Relaxed structures from a DFT study of these cases:
- an O vacancy with added N near the interface of amorphous Al2O3 on amorphous InGa3Zn2O8
- an O vacancy near the interface of amorphous Al2O3 on amorphous InGa3Zn2O8

They can include metastable forms and reference structures, such as a clean host or a free molecule. Learned potentials proposed many of the starting structures, and made any amorphous part.

A periodic cell (Al52Ga30In10NO157Zn20, charge +1), relaxed in r2SCAN:
270
Lattice="11 0 0 0 11 0 0 0 25.3497" pbc="T T T"
Ga 8.376 3.913 0.223
O 7.878 9.382 0.215
O 0.302 9.904 0.281
In 2.534 3.885 0.418
Zn 7.581 0.339 0.715
Zn 3.64 0.661 0.682
O 5.61 7.181 0.701
Ga 9.594 9.091 0.919
Ga 5.552 5.223 0.955
Ga 3.455 7.326 0.993
O 5.811 3.187 1.198
O 3.693 5.452 1.151
O 8.951 5.465 1.156
In 10.988 6.189 1.246
O 1.528 7.718 1.19
O 8.973 2.82 1.61
O 3.007 2.277 1.668
Zn 10.917 2.872 1.675
O 3.292 10.102 1.738
O 0.369 0.995 1.758
Zn 1.445 9.677 1.909
O 8.981 10.554 2.136
O 6.263 0.349 2.163
O 0.778 4.459 2.312
O 9.856 7.795 2.314
Ga 6.016 2.089 2.617
O 5.995 5.497 2.8
Zn 8.295 6.394 2.765
O 3.927 7.802 2.774
Ga 10.294 0.38 3.142
O 7.245 7.986 3.098
Zn 8.662 3.659 3.278
Ga 5.611 7.272 3.341
Ga 2.793 1.995 3.446
Ga 3.833 9.863 3.462
In 7.267 10.002 3.451
O 0.36 9.821 3.599
O 4.621 2.533 3.858
Zn 4.739 4.571 3.889
O 0.918 6.713 3.856
O 7.248 2.437 3.953
Ga 10.676 8.066 3.959
O 2.827 0.335 4.145
Ga 1.235 4.809 4.065
O 9.974 1.828 4.286
O 8.692 5.224 4.311
Zn 2.764 7.129 4.292
O 5.403 9.763 4.4
O 1.722 2.942 4.561
O 3.078 5.208 4.674
O 2.931 8.896 5.027
O 8.592 10.658 4.953
Zn 1.571 10.316 5.142
Ga 8.274 1.501 5.22
O 5.155 7.208 5.17
Ga 5.451 2.447 5.56
O 5.861 4.259 5.626
O 9.972 7.968 5.624
Zn 10.663 2.901 5.835
O 0.475 4.69 5.806
Ga 4.598 8.833 5.971
O 6.616 1.159 6.151
In 7.767 4.978 6.21
Zn 4.758 5.851 6.411
O 8.722 2.852 6.507
In 2.398 3.851 6.505
Zn 10.673 6.297 6.585
O 3.997 2.423 6.72
In 9.04 9.527 6.69
O 0.482 10.254 6.689
O 4.481 10.428 6.984
O 7.007 9.137 7.223
O 0.897 2.454 7.423
Ga 6.253 10.8 7.388
O 9.127 5.714 7.523
O 1.268 7.017 7.457
Zn 1.419 0.576 7.721
O 3.592 5.069 7.743
O 6.256 5.999 7.682
O 4.146 8.019 7.781
Ga 0.76 8.699 7.773
O 8.755 0.227 8.09
Ga 4.355 1.891 8.432
In 7.96 2.208 8.468
O 10.003 8.753 8.455
Ga 3.772 9.76 8.647
O 6.045 1.152 8.713
Zn 2.8 6.674 8.687
In 6.095 7.81 8.795
O 3.051 0.705 8.852
Ga 5.359 4.805 8.934
O 1.945 9.475 8.898
O 7.037 3.967 9.104
Ga 0.286 2.734 9.177
Zn 8.673 5.094 9.279
O 9.571 3.203 9.563
O 5.384 9.689 9.632
O 0.164 0.876 9.675
O 4.403 3.264 9.655
O 1.509 3.952 9.83
Ga 9.511 10.942 9.781
Ga 9.37 7.892 9.948
O 4.758 6.268 9.976
O 7.624 7.374 10.131
Zn 1.791 0.002 10.314
Zn 6.218 0.225 10.53
O 9.876 6.206 10.47
O 8.138 0.97 10.61
O 1.965 6.862 10.598
Ga 2.973 3.306 10.799
O 9.834 9.485 10.944
In 0.599 5.374 11.211
O 2.878 9.8 11.294
O 2.389 1.692 11.466
In 9.096 2.573 11.7
Ga 4.33 6.185 11.752
Ga 2.112 8.258 11.813
Zn 7.741 6.307 11.872
O 10.969 3.509 12.102
O 3.455 4.517 12.114
O 5.321 0.9 12.15
O 8.089 4.351 12.237
Zn 3.579 0.171 12.458
O 5.925 6.126 12.646
O 10.266 1.039 12.832
Ga 1.029 1.573 12.765
O 3.49 7.491 12.818
Ga 9.922 9.22 12.795
O 8.423 8.059 12.894
O 0.603 8.349 13.013
O 0.511 5.699 13.336
O 1.922 0.079 13.499
Ga 6.392 1.133 13.586
O 7.999 2.034 13.702
Zn 4.166 3.99 13.795
Al 0.186 4.064 13.87
O 1.419 2.795 14.035
Al 7.943 4.021 13.968
Ga 7.314 8.679 14.196
O 6.783 10.411 14.224
Al 0.6 7.111 14.344
Al 5.975 5.926 14.415
O 9.678 10.049 14.431
N 6.065 3.973 14.531
Ga 9.51 0.983 14.649
O 9.599 3.849 14.623
O 7.792 5.802 14.637
Al 3.68 7.545 14.607
O 4.18 5.812 14.868
O 5.812 7.705 14.893
O 3.348 9.286 15.075
Al 2.036 10.54 15.132
O 2.076 6.89 15.238
O 5.569 1.333 15.296
O 10.288 7.417 15.478
O 3.31 3.487 15.554
Al 1.571 2.545 15.823
Al 2.605 5.219 15.811
O 0.876 4.333 15.855
Al 8.702 6.62 15.921
Al 6.595 0.028 15.973
O 2.454 1.001 16.038
O 10.683 1.899 15.961
O 8.112 8.397 15.958
Al 9.961 9.147 16.01
O 0.7 9.785 16.044
O 8.336 0.389 16.142
Al 4.773 2.668 16.145
O 5.981 3.999 16.115
Al 9.976 3.602 16.405
O 5.696 9.72 16.594
Al 4.039 9.348 16.705
Al 6.279 8.01 16.806
O 9.168 5.201 16.902
O 8.22 2.956 16.963
O 6.988 6.363 17.114
O 4.309 7.667 17.115
Al 7.426 4.55 17.228
Al 8.205 1.359 17.613
O 2.72 5.356 17.568
O 4.422 2.057 17.717
O 2.965 10.225 17.652
O 1.703 2.607 17.783
Al 1.221 9.675 17.767
Al 2.812 1.061 17.937
O 6.65 0.598 18.099
O 10.286 9.184 18.07
O 10.483 3.503 18.212
Al 3.025 7.001 18.162
O 1.545 7.994 18.176
Al 1.374 4.376 18.349
O 6.908 8.485 18.439
O 1.021 0.256 18.595
Al 0.096 1.859 18.571
O 0.29 5.752 18.587
O 9.512 0.926 18.664
Al 9.614 5.07 18.921
Al 7.414 6.83 18.923
Al 10.913 7.448 18.928
O 7.633 4.801 19.012
O 9.162 6.896 19.018
Al 5.259 1.59 19.222
Al 6.494 10.033 19.323
Al 9.593 10.283 19.367
O 3.555 0.922 19.673
O 4.846 9.36 19.664
O 3.59 6.816 19.795
O 6.119 2.93 20.108
O 2.039 4.27 20.073
O 6.097 6.446 20.066
O 8.081 10.024 20.165
O 0.642 1.93 20.276
Al 1.099 0.178 20.502
O 5.972 0.493 20.501
Al 6.286 4.712 20.505
Al 5.052 7.835 20.648
O 2.186 9.742 20.563
O 9.901 4.739 20.656
O 0.317 7.525 20.652
Al 3.854 10.425 20.671
Al 3.079 5.517 20.845
O 10.555 10.351 20.799
Al 1.45 3.074 21.266
O 4.505 4.604 21.376
Al 6.733 1.826 21.468
Al 0.156 5.858 21.527
Al 1.84 8.165 21.54
O 6.383 8.58 21.621
O 1.917 6.274 21.93
O 3.708 8.252 21.878
Al 7.736 9.579 21.863
O 8.4 2.367 21.965
O 7.311 4.895 22.017
Al 9.002 4.242 22.141
O 1.153 0.399 22.289
O 2.814 2.468 22.263
O 0.519 4.011 22.393
O 4.068 10.963 22.436
Al 10.747 10.188 22.615
Al 4.267 3.404 22.659
O 9.212 9.069 22.715
O 7.23 0.123 22.806
O 5.752 2.458 22.819
O 9.884 6.057 22.752
Al 2.627 0.838 23.049
O 0.93 8.832 23.039
Al 6.672 5.777 23.432
O 5.098 6.404 23.378
Al 8.574 1.38 23.458
Al 4.311 7.926 23.482
Al 5.508 10.815 23.51
Al 9.337 7.486 23.551
O 10.068 0.488 23.876
O 9.349 3.786 23.945
O 7.671 7.116 24.047
Al 0.115 3.983 24.076
O 5.479 9.158 24.141
O 4.143 3.498 24.417
O 2.98 8.016 24.635
O 2.199 0.558 24.7
Al 5.792 2.605 24.759
O 6.707 4.582 24.812
Al 1.151 8.388 24.786
O 5.196 0.876 24.88
O 7.612 1.92 24.855
O 0.993 5.18 25.001
O 10.357 7.711 24.988
O 0.593 2.604 25.078
Al 6.666 8.203 25.068
Al 0.488 0.757 25.236

A periodic cell (Al52Ga30In10NO157Zn20, charge +1), relaxed in r2SCAN:
270
Lattice="11 0 0 0 11 0 0 0 25.3497" pbc="T T T"
Ga 8.351 3.899 0.229
O 7.856 9.379 0.222
O 0.268 9.902 0.285
In 2.499 3.896 0.436
Zn 7.557 0.335 0.723
Zn 3.59 0.671 0.686
O 5.586 7.182 0.704
Ga 9.571 9.088 0.929
Ga 5.525 5.226 0.966
Ga 3.418 7.332 1.008
O 5.775 3.193 1.211
O 3.667 5.461 1.166
O 8.93 5.46 1.157
O 1.498 7.722 1.199
In 10.965 6.186 1.25
O 8.964 2.817 1.613
O 2.973 2.283 1.678
Zn 10.909 2.863 1.697
O 3.273 10.095 1.729
O 0.344 0.982 1.768
Zn 1.421 9.701 1.907
O 8.964 10.553 2.137
O 6.253 0.351 2.182
O 0.768 4.459 2.326
O 9.844 7.792 2.326
Ga 6.016 2.094 2.623
O 5.985 5.509 2.803
Zn 8.278 6.401 2.763
O 3.912 7.809 2.783
O 7.231 7.995 3.09
Ga 10.268 0.375 3.163
Zn 8.671 3.678 3.273
Ga 5.6 7.283 3.349
Ga 2.796 2.002 3.458
Ga 3.827 9.857 3.452
In 7.263 10.009 3.469
O 0.353 9.824 3.603
O 4.621 2.537 3.865
O 7.257 2.458 3.943
Zn 4.741 4.571 3.894
O 0.917 6.71 3.876
Ga 10.68 8.067 3.963
O 2.837 0.336 4.136
Ga 1.239 4.806 4.08
O 9.987 1.855 4.284
O 8.701 5.241 4.307
Zn 2.761 7.132 4.312
O 5.394 9.753 4.396
O 1.732 2.944 4.582
O 3.085 5.212 4.688
O 8.633 10.68 4.926
O 2.923 8.903 5.037
Zn 1.573 10.337 5.133
Ga 8.286 1.523 5.209
O 5.145 7.215 5.177
Ga 5.459 2.45 5.564
O 5.872 4.261 5.617
O 10.005 7.992 5.642
O 0.494 4.692 5.829
Zn 10.684 2.896 5.859
Ga 4.588 8.844 5.975
O 6.626 1.145 6.107
In 7.783 4.979 6.204
Zn 4.763 5.843 6.404
O 8.731 2.865 6.504
In 2.416 3.853 6.53
Zn 10.713 6.318 6.586
O 4.025 2.436 6.745
In 9.098 9.573 6.69
O 0.512 10.286 6.688
O 4.507 10.438 6.99
O 7.064 9.161 7.205
O 0.931 2.45 7.444
Ga 6.283 10.81 7.373
O 9.154 5.737 7.497
O 1.296 7.039 7.482
O 6.279 5.997 7.648
Zn 1.48 0.572 7.757
O 3.612 5.084 7.757
O 4.179 8.036 7.787
Ga 0.817 8.734 7.768
O 8.83 0.254 8.073
Ga 4.419 1.917 8.459
In 8.014 2.214 8.482
O 10.079 8.85 8.491
O 6.104 1.163 8.695
Zn 2.851 6.704 8.703
Ga 3.829 9.779 8.671
In 6.152 7.819 8.759
O 3.123 0.733 8.888
Ga 5.407 4.826 8.944
O 1.991 9.541 8.881
O 7.093 3.995 9.089
Ga 0.337 2.731 9.205
Zn 8.743 5.119 9.256
O 9.619 3.216 9.555
O 5.462 9.688 9.618
O 0.224 0.871 9.707
O 4.469 3.292 9.675
Ga 9.578 10.906 9.766
O 1.562 3.949 9.854
Ga 9.467 7.899 9.937
O 4.833 6.3 9.965
O 7.74 7.317 9.985
Zn 1.889 0.048 10.354
O 9.987 6.215 10.438
Zn 6.302 0.203 10.534
O 8.198 0.978 10.564
O 2.067 6.936 10.611
Ga 3.046 3.349 10.831
O 9.78 9.467 10.995
In 0.715 5.414 11.206
O 2.988 9.8 11.283
O 2.437 1.737 11.507
In 9.156 2.528 11.682
Zn 7.811 6.311 11.737
Ga 4.41 6.378 11.759
Ga 2.177 8.302 11.879
O 5.338 0.977 12.03
O 3.48 4.694 12.042
O 10.873 3.622 12.095
O 8.023 4.395 12.153
O 6.063 6.892 12.429
Zn 3.703 0.127 12.497
O 10.326 1.018 12.801
Ga 1.101 1.473 12.804
Ga 9.854 9.113 12.848
O 3.486 7.497 12.965
O 8.506 7.83 12.959
O 0.629 8.346 12.993
O 0.707 5.665 13.315
Ga 6.228 1.826 13.352
O 2.017 0.013 13.5
Ga 6.756 8.251 13.533
O 8.085 2.069 13.636
N 6.018 3.699 13.649
Zn 4.141 4.139 13.739
O 6.601 10.049 13.775
Al 0.181 4.081 13.854
Al 7.902 4.084 13.905
O 1.375 2.778 14.007
Al 0.739 7.093 14.287
O 9.725 10.017 14.449
Ga 9.478 0.926 14.587
O 9.568 4.028 14.607
O 7.564 5.643 14.789
Al 3.769 7.523 14.799
O 4.219 5.728 15.001
O 5.553 1.379 15.091
O 5.797 7.628 15.082
O 3.432 9.312 15.101
Al 2.068 10.475 15.151
O 2.126 6.854 15.293
O 10.376 7.307 15.35
Al 6.52 10.851 15.315
O 3.325 3.448 15.487
Al 5.914 5.808 15.568
Al 8.821 6.522 15.746
Al 1.525 2.52 15.797
O 0.865 4.307 15.836
Al 2.565 5.16 15.843
O 8.106 0.376 15.925
O 10.594 1.911 15.878
O 2.367 0.971 16.031
Al 9.992 9.016 15.97
O 0.73 9.679 16.041
Al 4.817 2.692 16.142
O 8.304 8.229 16.108
Al 9.884 3.575 16.39
O 5.9 4.11 16.37
O 5.793 9.819 16.52
Al 6.625 8.214 16.74
Al 4.131 9.367 16.747
O 8.177 2.889 16.948
O 9.07 5.198 16.935
O 4.146 7.66 17.042
O 6.735 6.356 17.164
Al 7.389 4.446 17.34
Al 8.06 1.228 17.48
O 2.666 5.311 17.595
O 2.978 10.218 17.647
O 4.411 1.977 17.657
O 1.649 2.588 17.755
Al 1.226 9.641 17.773
Al 2.782 1.05 17.911
Al 2.957 6.984 18.146
O 10.28 9.136 18.097
O 10.431 3.487 18.192
O 1.497 7.973 18.233
O 6.63 0.634 18.33
Al 1.303 4.348 18.353
O 9.461 0.835 18.488
Al 0.028 1.818 18.529
O 6.929 8.537 18.466
O 1.003 0.234 18.576
O 0.228 5.745 18.599
Al 9.563 5.071 18.949
Al 7.339 6.836 18.932
Al 10.849 7.454 18.946
O 7.598 4.793 19.07
O 9.091 6.88 19.074
Al 5.236 1.579 19.211
Al 9.548 10.261 19.344
Al 6.471 10.076 19.372
O 3.499 0.963 19.66
O 4.821 9.363 19.662
O 3.552 6.803 19.779
O 6.058 2.923 20.137
O 1.983 4.251 20.074
O 6.052 6.45 20.095
O 0.571 1.915 20.244
O 8.05 10.082 20.225
Al 1.082 0.166 20.477
Al 6.234 4.708 20.532
O 5.801 0.471 20.621
Al 4.987 7.832 20.637
O 2.207 9.762 20.592
O 9.87 4.711 20.674
O 0.274 7.514 20.675
Al 3.886 10.505 20.677
Al 3.031 5.503 20.827
O 10.537 10.33 20.769
Al 1.394 3.041 21.256
O 4.457 4.612 21.399
Al 6.657 1.822 21.493
Al 0.121 5.835 21.543
Al 1.818 8.174 21.54
O 6.339 8.59 21.618
O 1.878 6.267 21.919
O 3.678 8.196 21.892
Al 7.7 9.588 21.899
O 8.338 2.353 21.974
O 7.271 4.887 22.034
Al 8.954 4.214 22.146
O 1.095 0.419 22.273
O 2.77 2.455 22.261
O 0.496 3.995 22.401
O 4.003 10.94 22.488
Al 10.713 10.193 22.597
Al 4.211 3.401 22.674
O 9.186 9.068 22.72
O 7.187 0.115 22.849
O 9.854 6.046 22.767
O 5.702 2.465 22.851
O 0.904 8.843 23.04
Al 2.566 0.829 23.054
O 5.079 6.4 23.419
Al 8.53 1.377 23.472
Al 6.655 5.77 23.452
Al 4.281 7.921 23.499
Al 5.46 10.819 23.537
Al 9.317 7.484 23.555
O 10.027 0.487 23.879
O 9.316 3.768 23.943
O 7.647 7.121 24.047
Al 0.082 3.973 24.08
O 5.458 9.151 24.142
O 4.096 3.501 24.433
O 2.949 8.018 24.645
O 2.147 0.554 24.706
Al 5.75 2.607 24.777
O 6.682 4.583 24.829
Al 1.12 8.396 24.79
O 5.162 0.876 24.911
O 7.576 1.925 24.874
O 0.96 5.176 25.003
O 10.334 7.708 24.993
O 0.554 2.602 25.093
Al 6.646 8.203 25.076
Al 0.44 0.756 25.243

A periodic cell (Al52Ga30In10NO157Zn20, charge +4, net moment 1 μB), relaxed in r2SCAN:
270
Lattice="11 0 0 0 11 0 0 0 25.3497" pbc="T T T"
O 7.866 9.397 0.213
Ga 8.299 3.929 0.257
O 0.312 9.915 0.3
In 2.554 3.868 0.369
O 5.526 7.117 0.438
Zn 7.468 0.326 0.616
Zn 3.673 0.659 0.689
Ga 5.547 5.226 0.93
Ga 9.592 9.123 0.92
Ga 3.426 7.286 1.017
O 8.894 5.508 1.088
O 5.919 3.243 1.171
O 3.684 5.416 1.189
In 10.954 6.204 1.238
O 1.52 7.718 1.223
O 8.993 2.863 1.618
O 3.068 2.301 1.657
Zn 10.937 2.91 1.668
O 0.412 1.039 1.758
O 3.314 10.115 1.762
Zn 1.473 9.671 1.908
O 8.991 10.577 2.124
O 6.257 0.401 2.163
O 9.84 7.809 2.318
O 0.709 4.518 2.353
Ga 6.034 2.143 2.61
Zn 8.267 6.423 2.719
O 6.001 5.554 2.772
O 3.962 7.795 2.769
O 7.208 8.032 2.976
Ga 10.307 0.416 3.098
Zn 8.686 3.688 3.284
Ga 2.808 2.043 3.43
Ga 5.625 7.303 3.407
In 7.288 10.038 3.398
Ga 3.885 9.925 3.474
O 0.366 9.855 3.583
O 4.633 2.61 3.845
Zn 4.719 4.636 3.854
O 0.918 6.774 3.937
Ga 10.663 8.113 3.947
O 7.234 2.492 3.984
Ga 1.23 4.872 4.075
O 2.896 0.399 4.166
O 9.963 1.843 4.263
O 8.71 5.279 4.284
Zn 2.769 7.187 4.285
O 5.451 9.794 4.415
O 1.729 2.99 4.55
O 3.087 5.264 4.71
O 2.99 8.937 5.037
O 8.533 10.699 4.968
Zn 1.604 10.341 5.066
Ga 8.278 1.543 5.219
O 5.23 7.243 5.231
Ga 5.467 2.515 5.539
O 5.87 4.329 5.63
O 9.957 8.044 5.622
Zn 10.717 2.904 5.75
O 0.476 4.724 5.822
Ga 4.663 8.879 5.981
O 6.634 1.27 6.238
In 7.795 5.005 6.163
Zn 4.799 5.864 6.45
O 8.756 2.913 6.493
In 2.409 3.911 6.497
Zn 10.629 6.339 6.506
O 0.558 10.379 6.644
O 4.005 2.477 6.721
In 8.955 9.546 6.663
O 4.492 10.456 7.025
O 6.949 9.145 7.234
O 0.896 2.459 7.367
O 1.149 7.121 7.435
Ga 6.274 10.848 7.406
Zn 1.63 0.67 7.531
O 9.084 5.825 7.515
Ga 0.755 8.844 7.695
O 3.578 5.128 7.798
O 6.246 6.006 7.78
O 4.166 8.03 7.826
O 8.646 0.246 8.096
Ga 4.373 1.912 8.42
In 7.909 2.238 8.398
Zn 2.725 6.782 8.444
O 10.022 8.956 8.451
Ga 3.791 9.767 8.678
O 6.024 1.156 8.771
O 3.04 0.75 8.86
In 6.111 7.825 8.854
O 1.97 9.445 8.903
Ga 5.377 4.822 9.013
Ga 0.187 2.675 9.075
O 7.025 3.947 9.184
Zn 8.665 5.09 9.218
O 9.515 3.213 9.557
O 0.073 0.899 9.746
O 4.352 3.279 9.666
O 1.381 3.932 9.723
O 5.362 9.666 9.707
Ga 9.461 10.924 9.768
Ga 9.463 7.948 9.855
O 7.717 7.49 10.132
Zn 1.711 10.985 10.233
O 5.035 6.197 10.253
O 9.946 6.269 10.449
Zn 6.219 0.202 10.557
Ga 2.819 3.233 10.649
O 2.091 6.866 10.641
O 8.121 0.927 10.681
O 9.848 9.475 10.986
In 0.612 5.309 11.186
O 2.817 9.844 11.296
O 2.325 1.672 11.467
Ga 3.712 6.21 11.455
In 9.052 2.579 11.668
Zn 8.135 6.456 11.765
Ga 2.085 8.345 11.894
O 5.682 3.821 11.972
O 3.001 4.56 11.975
O 10.965 3.448 12.14
O 5.262 0.85 12.162
O 8.231 4.614 12.181
Zn 3.507 0.183 12.478
Ga 0.964 1.573 12.762
N 5.24 3.225 12.849
O 3.533 7.474 12.807
Ga 9.883 9.16 12.82
O 10.177 1.099 12.967
O 8.349 8.023 13.002
O 0.587 8.315 13.021
O 0.608 5.692 13.289
O 1.853 0.086 13.544
O 7.735 2.397 13.523
Ga 6.34 1.189 13.594
Zn 3.339 3.774 13.717
Al 0.273 4.083 13.881
Al 8.122 4.133 13.858
O 1.571 2.821 14.005
Ga 7.193 8.723 14.265
O 6.746 10.489 14.275
Al 0.651 7.079 14.35
O 9.733 9.943 14.476
O 9.685 4.006 14.593
Al 3.792 7.507 14.593
O 7.467 5.537 14.737
Ga 9.72 0.829 14.767
O 4.205 5.68 14.874
O 5.742 7.652 14.946
O 3.408 9.271 15.072
O 2.146 6.876 15.224
Al 2.069 10.51 15.177
O 5.565 1.529 15.294
O 10.251 7.328 15.396
Al 5.844 5.783 15.56
O 3.305 3.477 15.668
O 0.905 4.351 15.809
Al 8.649 6.568 15.833
O 10.759 1.957 15.901
Al 1.604 2.524 15.906
Al 2.602 5.242 15.911
O 8.393 0.443 16.033
O 8.081 8.338 15.968
O 0.744 9.682 16.049
Al 6.575 0.216 16.059
O 2.444 0.973 16.088
Al 10.022 9.036 16.061
Al 4.777 2.737 16.364
Al 10.021 3.7 16.379
O 5.853 4.158 16.481
O 8.302 3.026 16.732
Al 4.079 9.344 16.724
O 5.744 9.81 16.662
O 9.137 5.267 16.897
Al 6.364 8.148 16.944
O 6.858 6.372 17.042
O 4.363 7.664 17.179
Al 7.448 4.477 17.281
Al 8.351 1.475 17.464
O 2.762 5.376 17.649
O 2.963 10.17 17.672
O 6.701 1.037 17.762
O 1.676 2.633 17.824
Al 1.228 9.617 17.807
O 4.323 1.959 17.892
O 10.274 9.138 18.048
Al 2.741 0.981 18.081
O 10.399 3.483 18.183
O 1.546 7.929 18.213
Al 3.085 7.029 18.293
O 0.945 0.249 18.499
Al 1.444 4.374 18.451
O 9.498 0.935 18.61
Al 0.063 1.872 18.606
O 0.298 5.699 18.584
O 6.945 8.424 18.569
Al 9.631 5.047 18.946
O 7.664 4.796 19.01
Al 7.425 6.76 19.029
O 9.166 6.859 19.049
Al 10.922 7.392 18.984
Al 5.606 1.597 19.063
Al 9.611 10.309 19.357
O 4.717 9.154 19.743
Al 6.422 9.653 19.808
O 3.049 0.701 19.902
O 3.583 6.732 19.936
O 6.261 2.86 20.135
O 6.096 6.362 20.12
O 2.031 4.225 20.152
O 8.135 10.064 20.204
O 5.973 0.412 20.303
O 0.562 1.919 20.288
Al 1.231 0.175 20.429
O 1.995 9.507 20.483
Al 6.277 4.624 20.551
O 9.911 4.716 20.672
O 0.263 7.387 20.721
Al 3.651 10.162 20.739
O 10.593 10.393 20.769
Al 5.005 7.642 20.89
Al 3.075 5.426 20.956
Al 1.429 2.985 21.303
O 4.525 4.488 21.379
O 6.472 8.688 21.414
Al 6.804 1.649 21.508
Al 0.168 5.762 21.598
Al 1.756 8.086 21.587
O 3.619 8.406 21.942
Al 7.844 9.641 21.921
O 8.445 2.367 21.956
O 7.327 4.873 22.017
O 1.93 6.227 22.028
Al 8.992 4.208 22.112
O 1.222 0.346 22.246
O 2.787 2.454 22.329
O 0.512 3.973 22.409
O 4.072 10.949 22.419
Al 4.289 3.292 22.643
Al 10.799 10.223 22.573
O 7.134 0.122 22.687
O 5.765 2.362 22.802
O 5.181 6.643 22.837
O 9.273 9.085 22.76
O 9.889 5.952 22.854
Al 2.651 0.805 23.046
O 0.905 8.811 23.068
Al 6.648 5.841 23.341
Al 4.276 7.997 23.514
Al 5.504 10.859 23.475
Al 8.868 1.771 23.581
Al 9.371 7.468 23.554
O 10.164 0.585 23.891
O 9.37 3.607 23.956
O 7.658 7.17 23.957
Al 0.13 4.011 24.092
O 5.503 9.187 24.086
O 4.199 3.519 24.396
O 2.236 0.547 24.706
Al 5.827 2.607 24.725
O 6.675 4.643 24.722
O 2.964 7.972 24.662
O 7.626 1.959 24.849
Al 1.135 8.39 24.807
O 5.25 0.869 24.909
O 0.996 5.209 25.014
O 10.347 7.715 25.014
Al 6.676 8.229 25.023
O 0.666 2.642 25.092
Al 0.536 0.771 25.246
